Relaxed structures: Fm-3m Mg2Sn(110) on Fm-3m KBr(110)

1 cell of Mg2Sn(110) on 1 of KBr(110), with [1-10] along [1-10]; the film is strained by −2.9% and −2.9% in the plane and +1.6% along its normal. The learned potential PET-MAD placed the film on the substrate, for up to three pairs of terminations. DFT then relaxed up to 6 Å on each side of the interface, with the rest of the substrate held and the rest of the film rigid, and the same atoms of each slab alone.

The interface (8 Br, 8 K, 20 Mg and 10 Sn atoms), relaxed in r2SCAN+rVV10:
46
Lattice="4.6282 0 0 0 6.5452 0 0 0 53.76" pbc="T T F"
Br 2.326 6.542 6.51
K 2.308 3.267 6.573
K 0.005 0 8.745
Br 4.626 3.275 8.781
Br 2.314 0 11.107
K 2.314 3.273 11.107
K 0 0 13.421
Br 0 3.273 13.421
Br 2.314 0 15.735
K 2.314 3.273 15.735
K 0 0 18.049
Br 0 3.273 18.049
Br 2.314 0.023 20.241
K 2.314 3.298 20.547
K 4.627 0.051 22.404
Br 4.627 3.327 23.053
Sn 2.313 0.065 25.215
Mg 4.627 1.677 25.462
Mg 4.627 5.003 25.471
Mg 2.312 1.64 27.728
Mg 2.312 5.035 27.729
Sn 4.626 3.337 27.772
Sn 2.312 0.064 30.193
Mg 4.625 1.721 30.193
Mg 0 4.952 30.194
Mg 2.314 1.679 32.614
Sn 4.627 3.336 32.614
Mg 2.311 4.993 32.613
Sn 2.312 0.064 35.034
Mg 4.625 1.721 35.033
Mg 0 4.952 35.034
Mg 2.314 1.679 37.455
Sn 4.627 3.336 37.454
Mg 2.311 4.993 37.454
Sn 2.312 0.064 39.874
Mg 4.625 1.721 39.874
Mg 0 4.952 39.875
Mg 2.314 1.679 42.295
Sn 4.627 3.336 42.295
Mg 2.311 4.993 42.294
Sn 2.312 0.064 44.706
Mg 0 1.768 44.758
Mg 0.001 4.903 44.761
Mg 2.317 1.783 46.993
Mg 2.316 4.891 46.995
Sn 0.002 3.337 47.271

The strained slab of Fm-3m Mg2Sn(110) alone (20 Mg and 10 Sn atoms), relaxed in r2SCAN+rVV10:
30
Lattice="4.6282 0 0 0 6.5452 0 0 0 35.84" pbc="T T F"
Sn 2.309 0.072 6.87
Mg 4.623 1.605 7.154
Mg 4.623 5.084 7.154
Mg 2.308 1.639 9.407
Sn 4.622 3.344 9.42
Mg 2.308 5.05 9.407
Sn 2.308 0.072 11.869
Mg 4.62 1.729 11.869
Mg 4.623 4.96 11.87
Mg 2.309 1.687 14.29
Sn 4.622 3.344 14.29
Mg 2.306 5.002 14.289
Sn 2.308 0.072 16.71
Mg 4.62 1.729 16.709
Mg 4.623 4.96 16.71
Mg 2.309 1.687 19.131
Sn 4.622 3.344 19.13
Mg 2.306 5.002 19.13
Sn 2.308 0.072 21.55
Mg 4.62 1.729 21.55
Mg 4.623 4.96 21.551
Mg 2.309 1.687 23.971
Sn 4.622 3.344 23.971
Mg 2.306 5.002 23.97
Sn 2.307 0.072 26.382
Mg 4.623 1.776 26.434
Mg 4.624 4.911 26.438
Mg 2.312 1.791 28.669
Mg 2.311 4.899 28.672
Sn 4.625 3.345 28.947
